Relaxed point defects in Sr2BiVO6 (Cmc21)

Each is one defect in a periodic cell, named by the atoms that it adds and removes. Nearby atoms may have rearranged, and its site needn't be the most stable one. Unless it was free, the lattice is the bulk crystal's, which may come from another functional.

One interstitial Bi atom (Bi7O36Sr12V6, charge +5), loosely relaxed in r2SCAN:
61
Lattice="-4.7059 6.1489 -5.715 -4.7059 -6.1489 -5.715 -9.4117 0 5.715" pbc="T T T"
O -9.321 0.394 -9.513
Sr -11.157 -1.239 -8.596
Sr -7.619 -1.323 -8.548
O -6.151 0.076 -7.138
O -9.317 2.053 -7.103
O -15.289 -0.208 -7.043
O -12.667 -0.125 -7.021
O -8.104 -3.137 -6.658
O -6.144 3.243 -6.699
O -9.424 -0.738 -6.466
V -9.471 -2.325 -5.9
Sr -6.427 -4.849 -5.763
Bi -13.953 -0.995 -5.585
Sr -11.206 1.489 -5.628
Sr -7.445 1.458 -5.569
O -15.379 -0.198 -4.261
O -12.745 0.103 -4.261
O -4.703 3.644 -4.264
O -13.266 -2.755 -4.227
O -9.567 -2.458 -4.192
O -6.02 -0.221 -4.215
O -10.624 3.307 -3.919
O -5.932 -3.321 -3.774
O -3.153 -3.41 -3.693
O -7.937 3.161 -3.702
O -9.398 0.873 -3.579
V -4.575 -4.185 -3.097
V -9.367 2.512 -3.034
Sr -7.909 -1.136 -2.878
Sr -11.458 -1.497 -2.81
Bi -4.689 -1.3 -2.835
Bi -14.19 1.106 -2.789
Sr -12.206 4.786 -2.804
Bi -9.318 -5.021 -2.641
Bi -4.648 1.668 -2.381
O -13.983 -3.724 -1.551
O -12.883 -0.034 -1.484
O -3.342 0.09 -1.517
O -5.994 0.11 -1.417
O -9.491 2.729 -1.296
O -8.007 -2.987 -1.108
O -12.838 2.983 -1.067
O -6.068 3.043 -1.051
O -10.742 -3.17 -1.002
O -9.513 -0.694 -0.892
O -13.988 5.462 -0.895
V -9.389 -2.333 -0.32
V -14.114 3.832 -0.28
Bi -14.234 -1.144 -0.211
Sr -12.231 -4.914 -0.041
Sr -11.378 1.255 -0.04
Sr -7.683 1.353 -0.022
Bi -4.744 -0.915 0.373
O -9.253 -2.462 1.393
O -12.788 -0.406 1.37
O -3.325 0.203 1.521
O -6.055 0.277 1.566
O -9.365 0.728 1.888
O -11.22 2.695 2.137
V -9.611 2.319 2.489
Sr -10.931 -1.296 2.768

One interstitial Bi atom (Bi7O36Sr12V6, charge +3), loosely relaxed in r2SCAN:
61
Lattice="-4.7059 6.1489 -5.715 -4.7059 -6.1489 -5.715 -9.4117 0 5.715" pbc="T T T"
O -9.342 0.619 -9.569
Sr -7.616 -1.226 -8.901
O -12.733 -0.034 -7.151
O -9.436 2.137 -7.155
O -15.437 0.062 -7.112
O -8.384 -3.689 -6.671
O -5.933 2.895 -6.739
O -8.654 -0.985 -6.489
O -11.009 -2.676 -6.408
V -9.394 -2.497 -5.937
Bi -6.493 -1.822 -5.785
Sr -11.442 1.543 -5.761
Sr -6.525 -5.232 -5.734
Bi -14.109 -0.972 -5.675
Sr -7.512 1.338 -5.745
O -6.147 -0.31 -4.327
O -12.755 0.095 -4.305
O -15.434 0.202 -4.314
O -9.23 -2.517 -4.238
O -4.808 3.696 -4.228
O -8.096 2.956 -3.974
O -6.253 -3.3 -3.75
O -3.441 -3.072 -3.835
O -10.845 2.956 -3.752
O -9.398 0.564 -3.72
O -12.663 -3.12 -3.55
V -4.764 -3.953 -3.154
V -9.417 2.208 -3.154
Sr -11.141 -1.263 -3.135
V -14.12 -3.806 -2.963
Sr -6.708 4.613 -2.867
Bi -9.365 -5.128 -2.85
Bi -4.621 0.83 -2.764
Bi -14.05 1.01 -2.779
Sr -12.219 4.812 -2.766
Sr -7.664 -1.259 -2.622
O -3.412 -0.352 -1.451
O -15.319 -0.324 -1.515
O -12.367 0.109 -1.519
O -9.25 2.388 -1.458
O -6.076 0.037 -1.353
O -14.264 -3.704 -1.211
O -8.426 -3.073 -1.024
O -14.198 5.378 -0.861
O -12.58 3.212 -0.799
O -11.2 -2.472 -0.606
O -9.214 -0.524 -0.608
V -14.089 3.764 -0.227
V -9.518 -2.127 -0.118
Bi -13.021 -1.259 -0.087
Sr -12.269 -4.773 -0.042
Bi -4.831 -1.144 0.123
Sr -11.049 1.527 0.053
Sr -7.537 1.418 0.151
O -3.41 -0.138 1.429
O -9.309 -2.405 1.548
O -12.419 -0.002 1.451
O -6.079 0.013 1.485
O -10.731 3.122 1.979
O -9.39 0.742 2.145
Sr -11.175 -1.51 2.952

One interstitial Bi atom (Bi7O36Sr12V6, charge +2, atomic moments summing to 0.9 μB), loosely relaxed in r2SCAN:
61
Lattice="-4.7059 6.1489 -5.715 -4.7059 -6.1489 -5.715 -9.4117 0 5.715" pbc="T T T"
O -9.403 0.627 -9.488
Sr -7.663 -1.327 -8.747
O -6.192 -0.068 -7.198
O -15.454 -0.106 -7.104
O -12.761 -0.077 -7.097
O -9.416 2.263 -7.125
O -8.051 -3.231 -6.828
O -9.338 -0.796 -6.716
O -6.025 3.056 -6.715
V -9.381 -2.388 -6.062
Sr -6.557 -5.022 -5.698
Bi -6.219 -1.566 -5.661
Sr -11.283 1.337 -5.715
Sr -7.556 1.466 -5.703
Bi -14.099 -1.069 -5.628
O -9.242 -2.385 -4.345
O -15.445 0.047 -4.268
O -12.768 0.043 -4.268
O -6.207 -0.034 -4.182
O -4.79 3.682 -4.243
O -3.302 -3.154 -3.779
O -9.429 0.627 -3.776
O -10.834 2.977 -3.778
O -8.074 3.019 -3.83
O -6.138 -3.18 -3.746
O -12.684 -3.123 -3.697
V -4.704 -3.926 -3.115
Sr -11.122 -1.301 -3.076
V -9.431 2.236 -3.122
V -14.089 -3.839 -3.024
Bi -9.408 -5.15 -2.755
Bi -14.111 0.973 -2.77
Sr -6.608 4.73 -2.813
Sr -12.25 4.767 -2.848
Bi -4.693 0.912 -2.737
Sr -7.653 -1.329 -2.641
O -12.54 -0.009 -1.498
O -3.39 -0.177 -1.372
O -9.368 2.299 -1.405
O -14.136 -3.723 -1.278
O -6.066 -0.062 -1.332
O -8.097 -3.084 -0.896
O -10.907 -3.009 -0.901
O -6.148 3.095 -0.897
O -12.662 3.183 -0.879
O -9.409 -0.709 -0.8
O -14.163 5.468 -0.809
V -9.455 -2.323 -0.197
V -14.11 3.824 -0.233
Sr -12.294 -4.977 -0.022
Bi -12.751 -1.494 0.012
Sr -11.194 1.488 0.049
Sr -7.562 1.339 0.089
Bi -4.758 -1.102 0.156
O -9.441 -2.411 1.514
O -12.597 0.01 1.514
O -6.07 0.023 1.5
O -3.384 -0.014 1.487
O -10.743 3.064 1.966
O -9.381 0.691 2.093
Sr -11.163 -1.349 2.997

O in place of one Sr atom (Bi6O37Sr11V6, charge +2), loosely relaxed in r2SCAN:
60
Lattice="-4.7059 6.1489 -5.715 -4.7059 -6.1489 -5.715 -9.4117 0 5.715" pbc="T T T"
O -9.628 0.442 -9.203
Sr -7.695 -1.323 -8.57
O -6.019 -0.121 -7.228
O -12.944 -0.144 -7.116
O -9.658 2.336 -7.027
O -15.768 0.237 -6.79
O -7.993 -3.199 -6.718
O -6.03 2.838 -6.668
O -9.246 -0.81 -6.423
V -9.315 -2.455 -5.929
Sr -6.207 -4.883 -5.814
Bi -4.668 -1.083 -5.659
O -16.477 0.51 -5.665
Sr -7.689 1.257 -5.708
Sr -11.476 1.488 -5.612
Bi -13.98 -1.22 -5.543
O -15.72 0.191 -4.576
O -6.004 0.033 -4.287
O -4.721 3.685 -4.277
O -9.304 -2.643 -4.164
O -13.002 0.073 -4.173
O -12.769 -2.796 -4.104
O -5.734 -3.082 -3.993
O -8.138 3.136 -3.926
O -9.635 0.828 -3.762
O -10.892 3.244 -3.778
O -3.06 -3.669 -3.314
V -14.092 -3.602 -3.245
V -9.514 2.443 -3.144
V -4.665 -4.063 -3.013
Sr -7.352 -1.535 -2.861
Sr -11.189 -1.198 -2.893
Bi -9.286 -4.898 -2.841
Bi -4.622 0.958 -2.761
Sr -6.575 4.775 -2.825
Bi -14.098 1.212 -2.545
O -14.159 -3.398 -1.573
O -3.307 -0.139 -1.358
O -9.4 2.548 -1.409
O -5.981 -0.106 -1.346
O -12.752 0.087 -1.347
O -8.236 -3.141 -1.125
O -12.738 3.088 -1.046
O -6.036 3.082 -0.955
O -14.328 5.307 -0.991
O -10.949 -2.684 -0.911
O -9.262 -0.568 -0.941
V -9.468 -2.175 -0.31
V -14.146 3.748 -0.284
Sr -7.567 1.338 -0.064
Sr -11.2 1.361 0.039
Bi -4.636 -0.944 0.195
O -9.376 -2.246 1.422
O -12.72 -0.045 1.491
O -3.29 0.323 1.463
O -6.003 0.203 1.623
O -10.768 3.261 1.704
O -9.334 0.906 1.934
Sr -11.343 -1.592 2.866
Sr -7.728 -1.133 2.893

O in place of one Sr atom (Bi6O37Sr11V6, charge -2), loosely relaxed in r2SCAN:
60
Lattice="-4.7059 6.1489 -5.715 -4.7059 -6.1489 -5.715 -9.4117 0 5.715" pbc="T T T"
O -10.082 0.599 -9.262
O -8.601 0.735 -9.332
Sr -7.456 -1.426 -8.633
O -15.29 -0.287 -7.166
O -6.031 -0.113 -7.084
O -12.654 0.012 -7.095
O -9.396 2.508 -7.143
O -8.052 -3.085 -6.69
O -6.124 3.05 -6.672
O -9.338 -0.664 -6.62
V -9.389 -2.272 -5.989
Sr -7.575 1.272 -5.79
Sr -11.212 1.39 -5.763
Sr -6.47 -4.844 -5.733
Bi -13.984 -1.081 -5.615
Bi -4.672 -1.065 -5.603
O -9.349 -2.311 -4.271
O -12.623 0.114 -4.256
O -4.746 3.825 -4.263
O -15.278 -0.124 -4.196
O -6.042 0.095 -4.249
O -6.059 -3.041 -3.892
O -8.051 3.019 -3.908
O -12.708 -3.111 -3.802
O -3.399 -2.823 -3.753
O -9.418 0.677 -3.826
O -10.832 3.043 -3.789
V -14.158 -3.823 -3.188
V -9.424 2.282 -3.179
V -4.659 -3.762 -3.135
Sr -11.219 -1.361 -2.868
Sr -7.512 -1.323 -2.869
Bi -14.09 0.983 -2.806
Bi -4.688 1.066 -2.78
Sr -6.636 4.727 -2.839
Sr -12.31 4.904 -2.776
Bi -9.426 -5.133 -2.69
O -14.399 -3.562 -1.534
O -9.367 2.335 -1.462
O -12.74 -0.119 -1.414
O -6.07 0.011 -1.397
O -3.373 -0.042 -1.391
O -10.623 -3 -1.047
O -12.757 3.136 -0.954
O -7.878 -2.912 -0.927
O -9.371 -0.598 -0.924
O -6.124 3.164 -0.9
V -9.332 -2.228 -0.285
V -14.174 3.847 -0.277
Sr -11.247 1.323 -0.096
Sr -7.588 1.348 0.007
Bi -4.749 -1.007 0.106
O -9.391 -2.283 1.442
O -12.739 0.149 1.444
O -6.103 0.108 1.465
O -3.403 0.061 1.471
O -10.762 3.027 1.646
O -9.428 0.672 1.989
Sr -11.227 -1.273 2.846
O -9.58 -0.73 4.753

O in place of one Sr atom (Bi6O37Sr11V6, charge -4), loosely relaxed in r2SCAN:
60
Lattice="-4.7059 6.1489 -5.715 -4.7059 -6.1489 -5.715 -9.4117 0 5.715" pbc="T T T"
O -9.571 0.371 -9.273
Sr -7.585 -1.41 -8.712
O -15.281 -0.296 -7.21
O -6.089 -0.224 -7.177
O -12.619 -0.005 -7.076
O -9.532 2.157 -7.119
O -7.956 -3.155 -6.665
O -6.123 2.857 -6.682
O -9.211 -0.757 -6.645
V -9.272 -2.336 -5.96
Sr -6.282 -5.044 -5.763
Sr -7.667 1.172 -5.801
Sr -11.344 1.485 -5.664
Bi -13.999 -1.104 -5.642
Bi -4.661 -1.138 -5.629
O -6.108 0.038 -4.448
O -15.37 -0.189 -4.276
O -12.704 0.097 -4.271
O -4.759 3.727 -4.345
O -9.205 -2.284 -4.234
O -6.035 -3.444 -4.021
O -9.581 0.777 -3.854
O -8.033 3.03 -3.906
O -12.708 -2.973 -3.824
O -10.829 3.194 -3.776
O -3.11 -3.745 -3.653
V -14.099 -3.793 -3.199
V -9.441 2.366 -3.19
V -4.679 -4.095 -3.133
Sr -7.119 -1.621 -2.86
O -4.653 -1.519 -2.873
Sr -11.142 -1.264 -2.926
Bi -4.619 0.628 -2.803
Bi -14.221 0.925 -2.827
Sr -6.521 4.763 -2.807
Bi -9.385 -5.161 -2.735
O -14.254 -3.678 -1.522
O -12.789 -0.103 -1.492
O -9.363 2.393 -1.474
O -6.176 0.034 -1.276
O -3.232 -0.077 -1.188
O -10.709 -2.915 -1.073
O -14.346 5.273 -1.063
O -12.743 3.081 -1.033
O -7.963 -2.859 -0.856
O -9.476 -0.517 -0.897
O -6.068 3.186 -0.832
V -9.438 -2.144 -0.28
V -14.187 3.716 -0.347
Sr -11.22 1.302 -0.128
Sr -7.573 1.415 0.007
Bi -4.753 -1.017 0.074
O -12.573 0.006 1.264
O -9.519 -2.221 1.443
O -3.377 -0.027 1.537
O -6.083 0.157 1.472
O -10.791 2.98 1.705
O -9.235 0.743 1.92
Sr -11.595 -1.67 2.871
Sr -7.691 -1.16 2.905

O in place of one Sr atom (Bi6O37Sr11V6, charge +1, atomic moments summing to 0.9 μB), loosely relaxed in r2SCAN:
60
Lattice="-4.7059 6.1489 -5.715 -4.7059 -6.1489 -5.715 -9.4117 0 5.715" pbc="T T T"
O -9.592 0.47 -9.207
Sr -7.683 -1.322 -8.559
O -6.013 -0.104 -7.214
O -12.909 -0.138 -7.113
O -9.569 2.321 -7.014
O -15.835 0.171 -6.772
O -7.998 -3.13 -6.685
O -6.067 2.877 -6.679
O -9.295 -0.747 -6.464
V -9.345 -2.386 -5.936
Sr -6.248 -4.877 -5.804
O -16.505 0.533 -5.653
Sr -7.655 1.251 -5.697
Bi -4.669 -1.104 -5.609
Sr -11.4 1.437 -5.638
Bi -13.958 -1.218 -5.546
O -15.79 0.181 -4.554
O -6.022 0.028 -4.276
O -4.726 3.73 -4.302
O -9.344 -2.553 -4.188
O -12.966 0.078 -4.182
O -12.766 -2.821 -4.084
O -5.95 -3.141 -3.895
O -8.099 3.088 -3.885
O -10.869 3.167 -3.753
O -9.572 0.766 -3.743
O -3.212 -3.447 -3.516
V -14.098 -3.631 -3.245
V -9.476 2.385 -3.125
V -4.718 -4.016 -3.026
Bi -9.255 -4.902 -2.878
Sr -11.197 -1.239 -2.859
Sr -6.57 4.804 -2.854
Sr -7.418 -1.442 -2.849
Bi -4.635 0.983 -2.752
Bi -14.056 1.198 -2.529
O -14.157 -3.461 -1.574
O -3.298 -0.117 -1.365
O -9.378 2.498 -1.395
O -6.011 -0.086 -1.342
O -12.723 0.05 -1.34
O -12.752 3.061 -1.055
O -8.078 -3.048 -1.021
O -10.818 -2.813 -0.994
O -6.059 3.119 -0.953
O -14.31 5.317 -1.011
O -9.302 -0.573 -0.931
V -9.419 -2.194 -0.304
V -14.155 3.757 -0.306
Sr -11.192 1.341 0.041
Sr -7.542 1.335 -0.037
Bi -4.643 -0.987 0.139
O -9.398 -2.241 1.432
O -3.279 0.266 1.437
O -12.713 -0.005 1.486
O -5.999 0.184 1.624
O -10.797 3.216 1.737
O -9.329 0.877 1.921
Sr -11.349 -1.538 2.858
Sr -7.712 -1.168 2.856

O in place of one Sr atom (Bi6O37Sr11V6, charge -1, atomic moments summing to 0.9 μB), loosely relaxed in r2SCAN:
60
Lattice="-4.7059 6.1489 -5.715 -4.7059 -6.1489 -5.715 -9.4117 0 5.715" pbc="T T T"
O -8.592 0.742 -9.288
O -10.065 0.604 -9.248
Sr -7.482 -1.442 -8.611
O -15.287 -0.31 -7.146
O -6.032 -0.098 -7.084
O -12.672 -0.037 -7.07
O -9.395 2.543 -7.139
O -8.053 -3.095 -6.684
O -6.122 3.025 -6.705
O -9.345 -0.677 -6.581
V -9.392 -2.295 -5.971
Sr -7.582 1.276 -5.777
Sr -11.183 1.393 -5.761
Sr -6.437 -4.845 -5.742
Bi -4.678 -1.066 -5.574
Bi -13.991 -1.008 -5.586
O -12.646 0.115 -4.254
O -4.741 3.804 -4.288
O -9.357 -2.374 -4.249
O -15.293 -0.107 -4.192
O -6.042 0.091 -4.237
O -12.728 -3.041 -3.881
O -6.049 -3.035 -3.908
O -8.065 3.03 -3.911
O -3.409 -2.807 -3.778
O -9.434 0.688 -3.781
O -10.833 3.051 -3.79
V -14.159 -3.775 -3.233
V -9.429 2.303 -3.157
V -4.654 -3.746 -3.132
Sr -11.206 -1.37 -2.853
Sr -7.518 -1.335 -2.866
Bi -4.687 1.069 -2.766
Sr -6.611 4.7 -2.846
Sr -12.334 4.896 -2.793
Bi -9.422 -5.139 -2.71
Bi -14.099 0.973 -2.75
O -14.396 -3.524 -1.578
O -12.746 -0.105 -1.416
O -3.364 -0.056 -1.381
O -6.063 -0.014 -1.386
O -9.362 2.411 -1.435
O -10.605 -3.056 -1.076
O -12.772 3.098 -1.003
O -7.87 -2.934 -0.922
O -9.389 -0.632 -0.928
O -6.119 3.148 -0.905
V -9.334 -2.263 -0.293
V -14.173 3.823 -0.304
Sr -11.24 1.324 -0.092
Sr -7.585 1.341 -0.002
Bi -4.734 -0.995 0.098
O -9.396 -2.32 1.437
O -12.742 0.148 1.448
O -6.089 0.132 1.494
O -3.394 0.081 1.496
O -10.763 3.078 1.603
O -9.42 0.716 1.953
Sr -11.223 -1.277 2.837
O -9.57 -0.75 4.735

O in place of one Sr atom (Bi6O37Sr11V6, charge -3, atomic moments summing to 0.9 μB), loosely relaxed in r2SCAN:
60
Lattice="-4.7059 6.1489 -5.715 -4.7059 -6.1489 -5.715 -9.4117 0 5.715" pbc="T T T"
O -9.596 0.36 -9.363
Sr -7.588 -1.416 -8.727
O -15.299 -0.275 -7.196
O -6.066 -0.225 -7.179
O -12.643 0.003 -7.099
O -9.522 2.058 -7.128
O -8.004 -3.241 -6.684
O -9.158 -0.788 -6.673
O -6.106 2.838 -6.669
V -9.277 -2.353 -5.97
Sr -7.636 1.151 -5.764
Sr -6.345 -5.014 -5.746
Bi -14.016 -1.11 -5.651
Sr -11.36 1.486 -5.667
O -6.032 -0.04 -4.401
O -15.38 -0.182 -4.281
O -12.719 0.096 -4.285
O -4.766 3.68 -4.315
O -9.179 -2.286 -4.242
O -5.824 -3.286 -4.022
O -9.582 0.773 -3.861
O -8.04 3.027 -3.904
O -12.731 -2.991 -3.802
O -10.83 3.204 -3.795
O -2.996 -3.816 -3.524
V -14.135 -3.792 -3.189
V -9.456 2.365 -3.194
V -4.597 -4.163 -3.127
Sr -11.142 -1.268 -2.958
Bi -4.626 0.757 -2.85
Bi -14.225 0.951 -2.874
Sr -7.161 -1.592 -2.848
Sr -6.549 4.769 -2.829
Bi -9.418 -5.138 -2.721
O -4.537 -1.526 -2.593
O -14.322 -3.642 -1.512
O -12.777 -0.083 -1.515
O -9.399 2.391 -1.478
O -3.291 -0.152 -1.286
O -6.158 0.097 -1.317
O -10.723 -2.891 -1.068
O -12.744 3.099 -1.014
O -14.378 5.278 -1.027
O -7.965 -2.871 -0.901
O -9.446 -0.516 -0.905
O -6.102 3.226 -0.815
V -9.425 -2.145 -0.297
V -14.191 3.715 -0.321
Bi -14.044 -1.157 -0.056
Sr -11.239 1.297 -0.109
Sr -7.602 1.433 0.002
Bi -4.822 -0.993 0.109
O -12.623 -0.035 1.293
O -9.474 -2.239 1.427
O -3.412 0.027 1.492
O -6.131 0.174 1.481
O -10.809 2.987 1.692
O -9.294 0.735 1.945
Sr -11.469 -1.665 2.848
Sr -7.698 -1.156 2.932

O in place of one V atom (Bi6O37Sr12V5, charge +1), loosely relaxed in r2SCAN:
60
Lattice="-4.7059 6.1489 -5.715 -4.7059 -6.1489 -5.715 -9.4117 0 5.715" pbc="T T T"
Sr -7.526 -1.431 -8.542
O -15.528 -0.101 -7.08
O -5.994 -0.267 -6.966
O -12.803 -0.011 -7.044
O -8.104 -3.118 -6.723
O -6.134 3.061 -6.677
O -9.392 -0.677 -6.643
O -9.405 3.165 -6.186
V -9.422 -2.292 -5.98
Sr -6.569 -4.882 -5.852
Sr -7.616 1.372 -5.667
Sr -11.214 1.399 -5.63
Bi -14.156 -1.018 -5.537
Bi -4.588 -1.05 -5.427
O -5.924 -2.871 -4.289
O -9.363 -2.377 -4.268
O -15.505 0.098 -4.175
O -12.778 0.061 -4.171
O -6.067 0.06 -4.179
O -4.782 3.958 -4.245
O -4.893 -4.994 -4.007
O -12.68 -3.197 -3.785
O -9.377 0.568 -3.707
O -10.836 2.88 -3.557
O -7.961 2.9 -3.61
O -5.081 -3.682 -3.458
V -9.385 2.158 -3.002
Sr -11.236 -1.413 -2.816
Sr -7.573 -1.39 -2.85
Sr -12.335 4.687 -2.812
Sr -6.625 4.761 -2.771
Bi -9.485 -5.195 -2.688
Bi -14.112 0.958 -2.657
Bi -4.808 1.094 -2.707
O -14.161 -3.823 -1.45
O -3.451 -0.174 -1.444
O -12.772 -0.185 -1.292
O -6.09 -0.143 -1.32
O -9.361 2.179 -1.284
O -10.524 -3.329 -1.203
O -7.855 -2.99 -0.928
O -9.463 -0.811 -0.922
O -12.794 3.114 -0.877
O -6.146 3.124 -0.868
V -9.348 -2.417 -0.313
V -14.203 3.884 -0.262
Sr -12.285 -4.647 0.03
Bi -4.718 -1.035 0.039
Sr -11.269 1.346 0.007
Sr -7.563 1.276 0.086
O -12.44 -2.326 0.76
O -9.429 -2.548 1.416
O -3.368 -0.147 1.388
O -6.053 -0.209 1.47
O -12.841 0.292 1.544
O -9.451 0.639 1.911
O -10.762 3.053 1.851
V -9.411 2.248 2.559
Sr -11.318 -1.414 2.72
O -9.529 -0.704 4.72

O in place of one V atom (Bi6O37Sr12V5, charge +3), loosely relaxed in r2SCAN:
60
Lattice="-4.7059 6.1489 -5.715 -4.7059 -6.1489 -5.715 -9.4117 0 5.715" pbc="T T T"
O -9.768 0.537 -9.466
Sr -7.471 -1.442 -8.597
O -10.472 1.326 -8.561
O -12.752 -0.147 -7.07
O -15.441 0.052 -7.133
O -5.916 -0.249 -7.026
O -7.926 -3.133 -6.729
O -6.012 2.826 -6.718
O -9.216 -0.69 -6.639
O -9.272 3.208 -6.504
V -9.232 -2.3 -5.972
Sr -6.472 -4.99 -5.915
Sr -11.189 1.434 -5.765
Bi -14.222 -0.868 -5.56
Sr -7.614 1.261 -5.645
O -3.997 -2.556 -4.659
O -9.163 -2.334 -4.251
O -4.617 3.75 -4.336
O -6.015 -0.13 -4.18
O -12.814 0.108 -4.223
O -15.532 0.273 -4.196
O -10.472 3.552 -3.938
O -12.448 -3.063 -3.791
O -9.724 0.885 -3.764
O -7.775 2.744 -3.632
O -6.763 -4.085 -3.465
V -13.932 -3.697 -3.263
V -9.373 2.45 -3.121
Sr -11.057 -1.227 -2.911
Bi -9.275 -5.212 -2.829
Sr -2.348 -1.792 -2.774
Sr -6.477 4.638 -2.791
Sr -7.312 -1.731 -2.725
Bi -14.075 1.061 -2.673
Bi -4.784 1.034 -2.633
O -14.138 -3.76 -1.564
O -9.444 2.556 -1.406
O -6.118 -0.205 -1.305
O -3.498 -0.162 -1.334
O -12.662 -0.1 -1.314
O -10.76 -2.936 -1.054
O -12.699 3.142 -1.089
O -9.347 -0.621 -0.873
O -5.94 3.1 -0.879
O -8.03 -3.011 -0.71
V -14.117 3.772 -0.347
V -9.467 -2.208 -0.2
Sr -12.292 -4.506 -0.062
Sr -7.571 1.413 -0.1
Sr -11.157 1.433 0.025
Bi -4.823 -1.13 0.122
Bi -13.943 -0.825 0.197
O -6.008 0.134 1.412
O -9.691 -2.3 1.523
O -3.391 -0.328 1.453
O -12.737 0.246 1.566
O -10.479 3.375 1.604
O -9.281 0.88 1.767
Sr -7.74 -1.191 2.795
O -9.6 -0.786 4.717

O in place of one V atom (Bi6O37Sr12V5, charge -1), loosely relaxed in r2SCAN:
60
Lattice="-4.7059 6.1489 -5.715 -4.7059 -6.1489 -5.715 -9.4117 0 5.715" pbc="T T T"
O -9.605 0.402 -9.586
Sr -7.505 -1.303 -8.606
O -10.181 1.286 -8.556
O -15.446 0.028 -7.172
O -6.144 0.08 -7.212
O -12.725 -0.061 -7.133
O -7.882 -3.015 -6.606
O -9.271 -0.626 -6.608
O -6.047 3.031 -6.64
O -9.323 3.241 -6.457
V -9.253 -2.231 -5.939
Sr -11.157 1.419 -5.886
Sr -6.491 -5 -5.784
Sr -7.551 1.3 -5.662
Bi -4.597 -1.179 -5.58
Bi -14.114 -0.957 -5.614
O -15.463 0.153 -4.296
O -12.732 0.153 -4.329
O -4.616 3.696 -4.282
O -9.206 -2.231 -4.218
O -6.126 -0.097 -4.137
O -9.694 0.901 -3.864
O -10.478 3.567 -3.869
O -12.665 -2.99 -3.836
O -7.761 2.796 -3.554
O -6.619 -4.16 -3.416
V -14.046 -3.792 -3.196
V -9.376 2.431 -3.133
Sr -11.141 -1.191 -2.93
Bi -9.325 -5.151 -2.789
Sr -7.195 -1.858 -2.812
Bi -4.838 0.99 -2.785
Sr -6.442 4.799 -2.82
Bi -14.101 1.043 -2.716
O -14.123 -3.832 -1.479
O -12.706 -0.093 -1.403
O -9.526 2.396 -1.423
O -6.179 -0.215 -1.342
O -3.528 -0.127 -1.339
O -10.694 -3.001 -1.079
O -12.689 3.152 -1.03
O -9.442 -0.583 -0.909
O -14.155 5.458 -0.885
O -5.961 3.161 -0.847
O -7.96 -2.908 -0.699
V -14.082 3.833 -0.285
V -9.45 -2.175 -0.237
Sr -7.615 1.42 -0.113
Sr -12.288 -4.634 0.043
Sr -11.277 1.326 0.034
Bi -4.866 -1.069 0.098
O -12.975 -2.702 1.235
O -3.442 -0.31 1.431
O -6.089 0.136 1.367
O -9.627 -2.199 1.481
O -12.828 0.141 1.515
O -9.261 0.784 1.817
O -10.745 3.085 1.834
Sr -7.678 -1.196 2.834
Sr -11.682 -1.699 2.892

O in place of one V atom (Bi6O37Sr12V5, charge -3), loosely relaxed in r2SCAN:
60
Lattice="-4.7059 6.1489 -5.715 -4.7059 -6.1489 -5.715 -9.4117 0 5.715" pbc="T T T"
O -9.586 0.477 -9.695
O -10.05 1.556 -8.761
Sr -7.546 -1.254 -8.608
Sr -11.212 -1.236 -8.579
O -6.123 0.038 -7.199
O -15.429 -0.039 -7.087
O -12.712 -0.04 -7.071
O -7.98 -3.022 -6.678
O -9.327 -0.62 -6.659
O -6.022 3.031 -6.667
O -9.251 2.896 -6.411
V -9.34 -2.227 -5.995
Sr -6.587 -4.998 -5.815
Sr -11.113 1.433 -5.801
Sr -7.556 1.336 -5.676
Bi -14.067 -0.966 -5.616
Bi -4.557 -1.226 -5.528
O -9.298 -2.244 -4.276
O -15.435 0.145 -4.272
O -12.711 0.12 -4.253
O -4.682 3.81 -4.288
O -6.099 -0.089 -4.172
O -6.246 -3.698 -3.751
O -12.724 -3.007 -3.794
O -9.545 0.729 -3.762
O -10.759 3.19 -3.687
O -7.912 2.951 -3.586
V -14.112 -3.806 -3.172
V -9.417 2.311 -3.067
Sr -11.164 -1.246 -2.885
Bi -9.393 -5.12 -2.812
Sr -7.332 -1.701 -2.837
Bi -14.095 1.037 -2.704
Bi -4.843 0.965 -2.744
O -14.151 -3.843 -1.458
O -3.496 -0.202 -1.433
O -12.716 -0.117 -1.377
O -6.215 -0.118 -1.396
O -9.473 2.293 -1.347
O -10.655 -3.089 -1.086
O -9.475 -0.651 -0.891
O -12.667 3.161 -0.942
O -6.063 3.195 -0.88
O -7.924 -2.919 -0.759
V -14.09 3.863 -0.291
V -9.423 -2.25 -0.241
Sr -12.313 -4.697 0.047
Sr -11.274 1.308 0.047
Sr -7.562 1.37 -0.024
Bi -4.831 -1.231 0.071
O -12.663 -2.661 1.109
O -9.511 -2.276 1.483
O -3.372 -0.033 1.482
O -12.818 0.14 1.499
O -6.225 0.284 1.6
O -9.381 0.768 1.842
O -10.814 3.087 1.886
Sr -11.555 -1.639 2.84
Sr -7.628 -1.214 2.861
O -9.461 -0.693 4.75
